Relaxed structures from a DFT study of a vacancy of Si next to interstitial F in Si (Fd-3m)

They can include metastable forms and reference structures, such as a clean host or a free molecule. Learned potentials proposed many of the starting structures, and made any amorphous part.

A periodic cell (FSi255, charge +1), relaxed in HSE06:
256
Lattice="-10.8781 10.8781 10.8781 10.8781 -10.8781 10.8781 10.8781 10.8781 -10.8781" pbc="T T T"
Si 10.871 8.159 -8.158
Si 8.154 10.88 -8.155
Si 6.798 9.518 -6.795
Si 12.23 9.523 -6.803
Si 5.435 5.435 -5.435
Si 8.156 8.156 -5.438
Si 13.593 8.16 -5.449
Si 5.439 10.876 -5.433
Si 9.521 4.086 -4.075
Si 6.795 6.798 -4.078
Si 12.226 6.799 -4.1
Si 4.076 9.517 -4.075
Si 9.516 9.52 -4.083
Si 6.8 12.243 -4.081
Si 4.067 14.955 -4.063
Si 13.577 5.419 -2.763
Si 5.433 2.747 -2.683
Si 8.154 5.441 -2.717
Si 5.436 8.157 -2.717
Si 10.876 8.154 -2.728
Si 2.716 10.876 -2.716
Si 8.163 10.88 -2.718
Si 5.448 13.595 -2.71
Si 2.723 16.321 -2.702
Si 12.235 4.077 -1.369
Si 17.673 4.08 -1.372
Si 4.074 6.797 -1.36
Si 9.513 6.803 -1.364
Si 14.931 6.773 -1.423
Si 6.797 9.52 -1.362
Si 12.238 9.515 -1.372
Si 4.073 12.237 -1.357
Si 1.356 14.954 -1.352
Si 4.073 1.368 -1.344
Si 9.526 1.368 -1.338
Si 6.799 4.099 -1.337
Si 5.433 0.005 0.012
Si 10.883 -0.003 0.011
Si 16.32 -0.001 -0.001
Si 2.706 2.73 0.009
Si 8.155 2.725 0.011
Si 13.589 2.709 -0.012
Si 10.867 5.431 -0.012
Si 16.276 5.441 -0.042
Si 5.433 5.452 0.014
Si 13.599 8.118 -0.042
Si 2.713 8.156 -0.001
Si 8.157 8.162 -0.001
Si 5.439 10.876 0.001
Si 2.714 13.592 0.006
Si -0.006 16.312 0.006
Si 5.44 16.31 0.012
Si 2.712 19.038 0.012
Si 14.963 4.058 1.336
Si 12.216 6.805 1.336
Si 4.069 -1.352 1.368
Si 9.522 -1.362 1.368
Si 14.968 -1.361 1.366
Si 20.39 -1.358 1.362
Si 1.328 1.389 1.366
Si 6.796 1.364 1.368
Si 12.242 1.357 1.364
Si 17.676 1.361 1.359
Si 4.073 4.086 1.365
Si 9.515 4.084 1.364
Si 1.351 6.802 1.363
Si 6.797 6.81 1.366
Si 4.075 9.515 1.358
Si 9.519 9.518 1.359
Si 1.348 12.229 1.362
Si 6.8 12.232 1.362
Si 4.075 14.951 1.365
Si 1.352 17.673 1.365
Si 5.437 -2.721 2.72
Si 16.32 -2.723 2.726
Si 2.699 0.018 2.719
Si 8.159 0.001 2.72
Si 13.603 -0.003 2.721
Si 5.433 2.725 2.722
Si 10.877 2.719 2.714
Si 16.313 2.716 2.718
Si -0.046 2.765 2.72
Si 2.711 5.443 2.723
Si 8.155 5.445 2.721
Si 13.573 5.415 2.66
Si -0.009 8.163 2.722
Si 5.435 8.162 2.726
Si 10.874 8.155 2.718
Si -2.736 10.862 2.734
Si 2.714 10.872 2.718
Si 8.16 10.874 2.723
Si -0.011 13.587 2.724
Si 5.439 13.591 2.72
Si 2.713 16.311 2.72
Si 14.956 -4.084 4.084
Si 6.798 -1.36 4.077
Si 12.243 -1.363 4.078
Si -1.367 1.368 4.078
Si 4.071 1.365 4.077
Si 9.519 1.361 4.082
Si 14.96 1.356 4.082
Si 1.347 4.087 4.082
Si 6.795 4.085 4.078
Si 12.23 4.072 4.097
Si -1.385 6.817 4.077
Si 4.074 6.798 4.084
Si 9.514 6.802 4.082
Si 1.356 9.516 4.083
Si 6.798 9.518 4.084
Si -1.37 12.228 4.096
Si 4.077 12.229 4.074
Si 1.352 14.95 4.078
Si -4.082 14.954 4.083
Si 6.803 14.95 4.076
Si -1.369 17.675 4.074
Si 4.076 17.674 4.075
Si 14.766 6.608 4.254
Si -3.994 9.604 4.284
Si 8.161 -2.722 5.43
Si 13.594 -2.722 5.444
Si -0.004 0.004 5.437
Si 5.436 0.003 5.43
Si 10.885 0 5.432
Si -2.721 2.73 5.436
Si 2.712 2.722 5.438
Si 8.158 2.727 5.432
Si 13.604 2.717 5.441
Si -0.018 5.444 5.433
Si 5.436 5.436 5.444
Si 10.875 5.446 5.441
Si 2.715 8.155 5.443
Si 8.156 8.16 5.445
Si 0.008 10.88 5.45
Si 5.436 10.876 5.441
Si -2.718 13.607 5.45
Si 2.718 13.589 5.429
Si -0.009 16.316 5.429
Si 5.44 16.313 5.429
Si -5.391 5.431 5.466
Si -2.646 8.171 5.528
Si -5.427 10.952 5.528
Si 9.517 -6.8 6.798
Si 6.798 -4.081 6.785
Si 12.229 -4.082 6.804
Si 4.077 -1.36 6.786
Si 9.524 -1.361 6.785
Si 1.358 1.359 6.798
Si 6.797 1.366 6.785
Si 12.237 1.358 6.801
Si -1.361 4.08 6.802
Si 4.076 4.072 6.804
Si 9.516 4.079 6.801
Si -4.063 6.818 6.835
Si 1.352 6.796 6.8
Si 6.797 6.796 6.803
Si 12.235 6.787 6.815
Si -6.78 9.535 6.835
Si 4.078 9.515 6.8
Si 9.523 9.52 6.798
Si 1.366 12.241 6.803
Si 6.8 12.236 6.796
Si 4.079 14.946 6.778
Si -1.311 9.542 6.863
Si -4.057 12.287 6.863
Si 5.436 -2.722 8.14
Si 8.17 0.012 8.128
Si 10.874 -8.156 8.161
Si 8.152 -5.436 8.153
Si 13.589 -5.442 8.16
Si 10.865 -2.717 8.163
Si 2.722 -0.006 8.153
Si 0.002 2.716 8.161
Si 5.441 2.707 8.163
Si 10.879 2.721 8.159
Si -2.714 5.431 8.177
Si 2.716 5.431 8.16
Si 8.155 5.436 8.162
Si -5.436 8.162 8.189
Si 0.027 8.153 8.195
Si 5.437 8.156 8.161
Si 10.875 8.168 8.168
Si -8.167 10.885 8.176
Si -2.71 10.888 8.192
Si 2.721 10.874 8.161
Si 8.16 10.883 8.16
Si -0.004 13.595 8.159
Si 5.434 13.596 8.15
Si 9.511 -9.507 9.524
Si 12.223 -6.792 9.525
Si 9.494 -4.076 9.526
Si 12.229 -1.362 9.522
Si 6.811 -1.347 9.472
Si 4.082 1.336 9.526
Si -1.349 1.353 9.524
Si 9.516 1.358 9.514
Si -4.074 4.074 9.533
Si 1.366 4.065 9.525
Si 6.796 4.071 9.522
Si -6.798 6.8 9.538
Si -1.352 6.793 9.534
Si 4.077 6.794 9.518
Si 9.516 6.793 9.521
Si -9.524 9.524 9.533
Si -4.074 9.524 9.541
Si 1.379 9.519 9.541
Si 6.8 9.517 9.516
Si 4.083 12.234 9.514
Si 10.866 -10.868 10.886
Si 8.146 -8.14 10.884
Si 10.857 -5.425 10.884
Si 8.115 -2.696 10.874
Si 0.018 -0.012 10.884
Si 5.462 -0.043 10.874
Si 10.864 -0.006 10.88
Si -2.71 2.708 10.886
Si 2.733 2.699 10.884
Si 8.152 2.706 10.88
Si 0.01 5.426 10.887
Si 5.436 5.433 10.878
Si -2.715 8.153 10.89
Si 2.732 8.153 10.892
Si 8.156 8.159 10.879
Si 9.446 -6.726 12.247
Si 6.61 -3.96 12.168
Si 4.198 -1.548 12.168
Si 9.5 -1.367 12.243
Si 1.432 1.288 12.247
Si 6.791 1.342 12.243
Si -1.331 4.048 12.244
Si 4.082 4.071 12.241
Si 9.509 4.069 12.24
Si -4.072 6.789 12.246
Si 1.366 6.793 12.243
Si 6.795 6.795 12.236
Si 8.03 -5.311 13.579
Si 2.847 -0.128 13.579
Si 0.045 2.674 13.598
Si 5.442 2.711 13.6
Si -2.702 5.419 13.597
Si 2.723 5.431 13.602
Si 8.152 5.434 13.596
Si 0.005 8.153 13.6
F 5.829 -2.329 14.468
Si 6.798 -6.79 14.937
Si 1.368 -1.36 14.937
Si 4.097 1.336 14.956
Si -1.352 1.354 14.956
Si 1.366 4.068 14.96
Si -1.355 6.791 14.955
Si 2.711 -2.671 16.344
Si 0.01 -0.001 16.314
Si -2.716 2.716 16.315
Si 2.724 2.702 16.311
Si 0.002 5.432 16.316
Si 1.36 1.359 17.681
Si 4.076 4.072 17.678

A periodic cell (FSi255, net moment 1 μB), relaxed in HSE06:
256
Lattice="-10.8781 10.8781 10.8781 10.8781 -10.8781 10.8781 10.8781 10.8781 -10.8781" pbc="T T T"
Si 10.87 8.164 -8.163
Si 6.8 9.525 -6.795
Si 5.437 5.435 -5.437
Si 8.159 8.161 -5.438
Si 5.441 10.886 -5.436
Si 5.431 16.319 -5.417
Si 9.523 4.092 -4.075
Si 6.796 6.8 -4.08
Si 12.224 6.804 -4.108
Si 4.079 9.522 -4.079
Si 9.522 9.523 -4.081
Si 6.801 12.255 -4.084
Si 4.081 14.956 -4.056
Si 13.571 5.413 -2.781
Si 10.877 2.719 -2.72
Si 16.315 2.728 -2.724
Si 5.433 2.754 -2.677
Si 8.157 5.447 -2.716
Si 5.438 8.161 -2.72
Si 10.885 8.158 -2.724
Si 2.717 10.877 -2.718
Si 8.166 10.887 -2.723
Si 5.44 13.59 -2.703
Si 2.721 16.319 -2.705
Si 14.962 1.362 -1.363
Si 12.236 4.079 -1.371
Si 4.075 6.798 -1.365
Si 9.52 6.804 -1.363
Si 14.922 6.764 -1.447
Si 6.802 9.524 -1.365
Si 4.077 12.229 -1.351
Si 1.359 14.957 -1.354
Si 4.069 1.367 -1.348
Si 9.53 1.372 -1.335
Si 6.801 4.105 -1.334
Si 5.433 0.007 0.009
Si 10.888 0 0.013
Si 16.325 0.006 -0.002
Si 2.703 2.733 0.005
Si 8.158 2.73 0.012
Si 13.594 2.718 -0.009
Si 10.876 5.436 -0.009
Si 5.435 5.459 0.015
Si 16.264 5.464 -0.041
Si 13.621 8.106 -0.04
Si 2.712 8.156 -0.003
Si 8.164 8.167 -0.002
Si 5.441 10.871 0.004
Si 2.716 13.592 0.004
Si 14.947 4.082 1.343
Si 12.24 6.789 1.343
Si 9.523 -1.362 1.364
Si 14.973 -1.356 1.365
Si 20.388 -1.351 1.36
Si 4.065 -1.346 1.365
Si 1.311 1.409 1.366
Si 6.796 1.366 1.364
Si 12.243 1.363 1.365
Si 17.672 1.375 1.36
Si 4.071 4.09 1.362
Si 9.52 4.085 1.365
Si 1.345 6.806 1.36
Si 6.802 6.815 1.365
Si 4.077 9.51 1.359
Si 9.533 9.515 1.36
Si 1.351 12.232 1.359
Si 6.807 12.23 1.36
Si 4.08 14.952 1.361
Si 1.354 17.678 1.361
Si 16.32 -2.719 2.729
Si 2.691 0.03 2.713
Si 8.153 -0.004 2.717
Si 13.609 0.005 2.719
Si 19.031 0.012 2.72
Si 5.434 2.73 2.718
Si 10.865 2.708 2.721
Si 16.309 2.738 2.715
Si -0.074 2.795 2.714
Si 2.708 5.447 2.721
Si 13.562 5.404 2.704
Si 8.163 5.452 2.719
Si -0.015 8.168 2.719
Si 5.438 8.163 2.729
Si 10.895 8.152 2.715
Si -2.695 10.903 2.734
Si 2.715 10.87 2.714
Si 8.17 10.873 2.72
Si 0.004 13.603 2.721
Si 5.444 13.591 2.715
Si 2.72 16.318 2.715
Si 14.955 -4.082 4.083
Si 6.795 -1.363 4.072
Si 12.249 -1.359 4.072
Si 1.35 -1.348 4.071
Si -1.373 1.382 4.078
Si 4.069 1.371 4.073
Si 9.51 1.352 4.076
Si 14.962 1.37 4.081
Si 1.339 4.094 4.079
Si 6.799 4.091 4.072
Si 12.219 4.061 4.084
Si 14.844 6.686 4.149
Si -1.41 6.83 4.065
Si 4.075 6.798 4.083
Si 9.527 6.804 4.081
Si 1.355 9.517 4.081
Si 6.804 9.521 4.084
Si 4.081 12.228 4.068
Si -1.343 12.256 4.101
Si -4.081 14.953 4.081
Si 1.362 14.961 4.075
Si -1.371 17.679 4.068
Si -3.928 9.671 4.307
Si 2.716 -2.712 5.422
Si 8.164 -2.723 5.424
Si 13.595 -2.72 5.443
Si -0.007 0.013 5.433
Si 5.435 0.007 5.424
Si 10.891 0.003 5.425
Si 2.707 2.727 5.434
Si 8.161 2.733 5.425
Si 13.604 2.727 5.444
Si -2.734 2.752 5.421
Si 5.438 5.438 5.443
Si 10.885 5.446 5.444
Si -0.034 5.454 5.421
Si 2.715 8.157 5.441
Si 8.165 8.161 5.442
Si 5.441 10.879 5.44
Si 2.723 13.589 5.422
Si -0.01 16.322 5.422
Si -2.64 8.18 5.544
Si 13.599 8.151 5.461
Si 0.015 10.884 5.453
Si -5.418 10.959 5.544
Si -2.715 13.613 5.453
Si 9.518 -6.798 6.797
Si 6.801 -4.079 6.78
Si 12.23 -4.081 6.802
Si 4.079 -1.357 6.78
Si 9.532 -1.359 6.773
Si 1.36 1.361 6.797
Si 6.798 1.374 6.773
Si 12.242 1.363 6.797
Si -1.366 4.085 6.797
Si 4.077 4.072 6.801
Si 9.521 4.084 6.797
Si -4.079 6.81 6.816
Si 1.346 6.797 6.794
Si 6.801 6.799 6.799
Si 12.235 6.802 6.823
Si -6.788 9.52 6.816
Si 4.08 9.517 6.798
Si 9.534 9.522 6.794
Si 1.372 12.244 6.803
Si 6.803 12.242 6.797
Si 4.083 14.945 6.77
Si -1.302 9.546 6.874
Si -4.052 12.297 6.874
Si 5.438 -2.72 8.133
Si 8.18 0.022 8.105
Si 10.878 -8.157 8.156
Si 8.153 -5.433 8.152
Si 13.589 -5.444 8.155
Si 10.862 -2.717 8.161
Si 2.725 -0.005 8.152
Si 0.001 2.72 8.156
Si 5.441 2.705 8.161
Si 10.882 2.724 8.155
Si -2.721 5.438 8.167
Si 2.713 5.431 8.155
Si 8.157 5.437 8.16
Si -5.435 8.163 8.18
Si 0.033 8.154 8.201
Si 5.441 8.159 8.158
Si 10.87 8.161 8.175
Si -8.161 10.877 8.166
Si -2.707 10.892 8.199
Si 2.727 10.877 8.162
Si 8.167 10.887 8.155
Si 6.827 -1.331 9.443
Si 9.509 -9.497 9.525
Si 6.788 -6.779 9.515
Si 12.218 -6.788 9.525
Si 9.487 -4.066 9.527
Si 1.379 -1.37 9.515
Si 12.23 -1.36 9.517
Si 4.092 1.329 9.527
Si -1.339 1.352 9.525
Si 9.519 1.361 9.506
Si -4.071 4.072 9.529
Si 1.37 4.06 9.525
Si 6.797 4.073 9.517
Si -6.798 6.801 9.532
Si -1.353 6.789 9.531
Si 4.078 6.795 9.513
Si 9.509 6.798 9.527
Si -9.526 9.527 9.529
Si -4.077 9.522 9.538
Si 1.385 9.521 9.543
Si 6.804 9.522 9.513
Si 10.866 -10.861 10.882
Si 8.143 -8.125 10.884
Si 10.846 -5.42 10.884
Si 8.1 -2.686 10.863
Si 5.473 -0.058 10.863
Si 0.032 -0.015 10.884
Si 10.865 -0.003 10.874
Si -2.704 2.708 10.882
Si 2.738 2.688 10.884
Si 8.155 2.707 10.874
Si -5.435 5.434 10.884
Si 0.013 5.423 10.883
Si 5.436 5.433 10.875
Si 10.872 5.436 10.882
Si -8.165 8.164 10.884
Si -2.713 8.153 10.887
Si 2.738 8.155 10.892
Si 8.151 8.161 10.882
Si 6.462 -3.798 12.154
Si 4.359 -1.695 12.154
Si 9.498 -1.361 12.234
Si 6.797 1.34 12.234
Si -1.312 4.032 12.244
Si 4.086 4.066 12.238
Si 9.511 4.072 12.237
Si -4.067 6.785 12.243
Si 1.369 6.791 12.24
Si 6.79 6.798 12.237
Si 9.398 -6.675 12.256
Si 1.482 1.241 12.256
Si 7.943 -5.228 13.556
Si 2.93 -0.215 13.556
Si 0.074 2.646 13.592
Si 5.447 2.705 13.597
Si -2.69 5.411 13.591
Si 2.727 5.428 13.599
Si 8.15 5.436 13.592
Si -5.441 8.158 13.592
Si 0.009 8.154 13.596
F 5.937 -2.219 14.404
Si 6.776 -6.75 14.938
Si 1.407 -1.382 14.939
Si 4.11 1.311 14.943
Si -4.069 4.07 14.949
Si -6.799 6.799 14.949
Si -1.339 1.347 14.956
Si 1.374 4.059 14.957
Si -1.35 6.789 14.951
Si 0.032 -0.013 16.299
Si -2.707 2.714 16.311
Si 2.734 2.686 16.299
Si -5.433 5.436 16.301
Si 0.007 5.428 16.312
Si 1.365 1.355 17.676
Si 4.076 4.066 17.672

A periodic cell (FSi255, charge -1), relaxed in r2SCAN:
256
Lattice="-10.8885 10.8885 10.8885 10.8885 -10.8885 10.8885 10.8885 10.8885 -10.8885" pbc="T T T"
Si 10.899 8.176 -8.17
Si 9.542 6.823 -6.806
Si 8.165 8.179 -5.455
Si 5.454 5.481 -5.426
Si 9.537 4.088 -4.078
Si 14.978 4.096 -4.071
Si 6.815 6.83 -4.073
Si 12.254 6.796 -4.098
Si 4.079 9.532 -4.079
Si 9.52 9.535 -4.1
Si 6.799 12.25 -4.092
Si 4.086 14.968 -4.077
Si 4.117 4.179 -3.987
Si 10.869 8.147 -2.763
Si 5.454 2.741 -2.684
Si 8.164 5.445 -2.721
Si 2.714 5.501 -2.665
Si 13.612 5.465 -2.702
Si 5.445 8.182 -2.71
Si 2.718 10.89 -2.714
Si 8.16 10.893 -2.736
Si 5.451 13.609 -2.716
Si 2.721 16.317 -2.709
Si 4.08 1.364 -1.351
Si 12.254 4.071 -1.37
Si 9.526 6.799 -1.368
Si 6.813 9.535 -1.356
Si 12.206 9.502 -1.411
Si 4.087 12.248 -1.355
Si 9.519 12.248 -1.38
Si 1.359 14.959 -1.35
Si 4.086 17.687 -1.358
Si 9.542 1.361 -1.344
Si 6.815 4.094 -1.336
Si 4.085 6.844 -1.323
Si 10.883 10.876 -0.05
Si 10.899 -0.003 0.008
Si 2.716 2.73 0.003
Si 8.166 2.713 0.013
Si 13.621 2.719 -0.004
Si 10.871 5.408 -0.017
Si 5.445 5.456 0.016
Si 2.717 8.194 0.027
Si 8.175 8.166 -0.001
Si 13.526 8.203 0.033
Si 5.455 10.896 0.008
Si 2.722 13.603 0.009
Si 2.722 19.05 0
Si 12.206 6.763 1.34
Si 9.554 9.512 1.349
Si 9.529 -1.365 1.363
Si 20.417 -1.358 1.357
Si 1.351 1.371 1.363
Si 6.8 1.353 1.366
Si 12.258 1.361 1.362
Si 17.694 1.366 1.354
Si 4.079 4.088 1.365
Si 9.521 4.069 1.368
Si 14.966 4.089 1.363
Si 1.35 6.811 1.362
Si 6.813 6.81 1.368
Si 4.089 9.547 1.379
Si 1.355 12.244 1.364
Si 6.828 12.248 1.367
Si 4.092 14.965 1.364
Si 1.361 17.688 1.361
Si 10.889 -2.726 2.727
Si 2.723 0.001 2.719
Si 8.167 -0.005 2.726
Si 13.611 -0.002 2.723
Si 19.054 0.005 2.716
Si -0.02 2.745 2.717
Si 5.437 2.717 2.723
Si 10.895 2.718 2.727
Si 16.33 2.724 2.718
Si 8.158 5.429 2.727
Si 13.602 5.449 2.722
Si 2.718 5.453 2.723
Si 10.882 8.118 2.719
Si -0.017 8.172 2.72
Si 5.455 8.176 2.728
Si 2.722 10.902 2.736
Si 8.203 10.879 2.713
Si -0.009 13.606 2.72
Si 5.461 13.609 2.726
Si 2.727 16.327 2.721
Si -2.701 16.363 2.721
Si 14.969 -4.074 4.086
Si 1.37 -1.359 4.082
Si 6.807 -1.369 4.086
Si 12.24 -1.359 4.093
Si 17.688 -1.356 4.074
Si -1.361 1.365 4.079
Si 4.079 1.359 4.084
Si 9.529 1.358 4.084
Si 14.968 1.363 4.081
Si 1.353 4.092 4.081
Si 6.798 4.073 4.083
Si 12.251 4.083 4.087
Si -1.385 6.817 4.082
Si 4.087 6.813 4.08
Si 9.517 6.785 4.082
Si 14.971 6.802 4.094
Si 1.355 9.53 4.078
Si 6.828 9.534 4.082
Si -1.376 12.248 4.081
Si 4.092 12.26 4.093
Si -4.045 15.028 4.108
Si 1.361 14.964 4.076
Si 2.732 -2.726 5.44
Si 0.005 0.006 5.438
Si 5.442 -0.004 5.444
Si 16.326 0.002 5.439
Si -2.721 2.724 5.439
Si 2.719 2.729 5.44
Si 8.169 2.718 5.443
Si 16.332 5.436 5.44
Si -0.013 5.455 5.437
Si 5.451 5.452 5.44
Si 13.592 8.137 5.441
Si -2.759 8.179 5.429
Si 2.722 8.175 5.437
Si 8.193 8.174 5.443
Si -0.009 10.887 5.44
Si 5.461 10.893 5.442
Si 0.005 16.329 5.435
Si 8.163 -2.729 5.455
Si 13.604 -2.719 5.452
Si 10.87 -0.004 5.465
Si 13.608 2.72 5.45
Si 10.89 5.443 5.45
Si -5.393 10.906 5.52
Si -2.713 13.621 5.455
Si 2.726 13.62 5.453
Si 9.627 9.545 6.73
Si 6.795 -4.074 6.826
Si 12.239 -4.086 6.806
Si 4.078 -1.359 6.809
Si 9.491 -1.356 6.839
Si 1.363 1.365 6.803
Si 6.806 1.359 6.802
Si 12.243 1.36 6.813
Si -1.361 4.085 6.803
Si 4.086 4.092 6.797
Si 9.528 4.081 6.807
Si -4.09 6.802 6.803
Si 1.358 6.815 6.793
Si 6.819 6.815 6.801
Si 12.256 6.792 6.824
Si -1.378 9.527 6.798
Si 4.092 9.531 6.799
Si 1.361 12.244 6.798
Si 6.84 12.253 6.79
Si -4.048 12.275 6.86
Si 8.222 10.882 8.12
Si 8.167 -5.445 8.165
Si 5.427 -2.707 8.196
Si 10.869 -2.723 8.174
Si 2.714 0 8.168
Si 8.105 -0.005 8.218
Si 0.002 2.728 8.164
Si 5.447 2.722 8.15
Si 10.877 2.716 8.176
Si -2.722 5.446 8.165
Si 8.167 5.444 8.167
Si 2.722 5.456 8.151
Si -5.452 8.165 8.161
Si -0.007 8.167 8.16
Si 5.452 8.169 8.161
Si 10.897 8.166 8.161
Si -8.16 10.891 8.168
Si -2.703 10.888 8.195
Si 2.727 10.888 8.161
Si 0.006 13.603 8.163
Si 5.464 13.615 8.159
Si 9.532 -9.519 9.518
Si 6.795 -6.783 9.537
Si 12.238 -6.804 9.525
Si 9.494 -4.067 9.543
Si 12.239 -1.36 9.532
Si 4.089 1.375 9.512
Si 9.505 1.36 9.538
Si -4.068 4.079 9.536
Si 1.368 4.099 9.514
Si 6.8 4.082 9.522
Si -1.358 6.8 9.53
Si 4.085 6.809 9.521
Si 9.53 6.808 9.523
Si -9.524 9.529 9.527
Si -4.087 9.521 9.53
Si 1.36 9.527 9.521
Si 6.836 9.533 9.497
Si 4.095 12.25 9.516
Si 4.053 -4.038 9.572
Si 6.696 -1.322 9.623
Si 10.888 -10.883 10.885
Si 8.162 -8.154 10.882
Si 5.426 -5.413 10.903
Si 10.869 -5.436 10.887
Si 8.111 -2.703 10.907
Si 10.872 -0.002 10.894
Si -2.695 2.72 10.896
Si 2.714 2.718 10.854
Si 8.132 2.708 10.9
Si -5.435 5.439 10.89
Si 0.01 5.437 10.889
Si 5.438 5.44 10.886
Si 10.882 5.438 10.889
Si -2.719 8.16 10.889
Si 2.721 8.166 10.884
Si 8.168 8.168 10.883
Si -5.447 10.882 10.892
Si 5.462 10.887 10.869
Si 5.232 -0.013 11.034
Si 1.593 1.104 12.128
Si 4.071 4.077 12.243
Si 9.512 4.076 12.248
Si 6.802 6.808 12.243
Si 4.087 9.531 12.237
Si 9.489 -6.769 12.255
Si 6.689 -3.98 12.289
Si 9.5 -1.355 12.255
Si 6.748 1.347 12.258
Si -1.254 3.999 12.266
Si -4.048 6.771 12.255
Si 1.364 6.804 12.251
Si -6.8 9.514 12.253
Si 3.507 -1.116 12.463
Si 0.192 2.547 13.537
Si 8.101 -5.388 13.605
Si 5.22 -2.56 13.592
Si 8.133 0.006 13.616
Si 5.5 2.8 13.628
Si -2.661 5.392 13.604
Si 2.729 5.444 13.612
Si -5.424 8.145 13.608
Si 5.441 8.17 13.604
F 3.187 0.76 14.353
Si 1.578 -1.469 14.728
Si -1.265 1.321 14.935
Si 6.803 -6.805 14.97
Si 6.745 -1.351 14.956
Si 1.392 4.043 14.953
Si -4.048 4.067 14.975
Si -6.793 6.794 14.971
Si -1.355 6.795 14.979
Si 4.27 1.61 15.218
Si 0.181 -0.077 16.171
Si -2.66 2.69 16.301
Si -5.425 5.437 16.336
Si 0.014 5.418 16.314
Si 2.756 2.851 16.464
Si 4.067 -1.368 17.687
Si 1.389 1.342 17.657
Si -1.352 4.077 17.687
Si 0.014 2.704 19.03
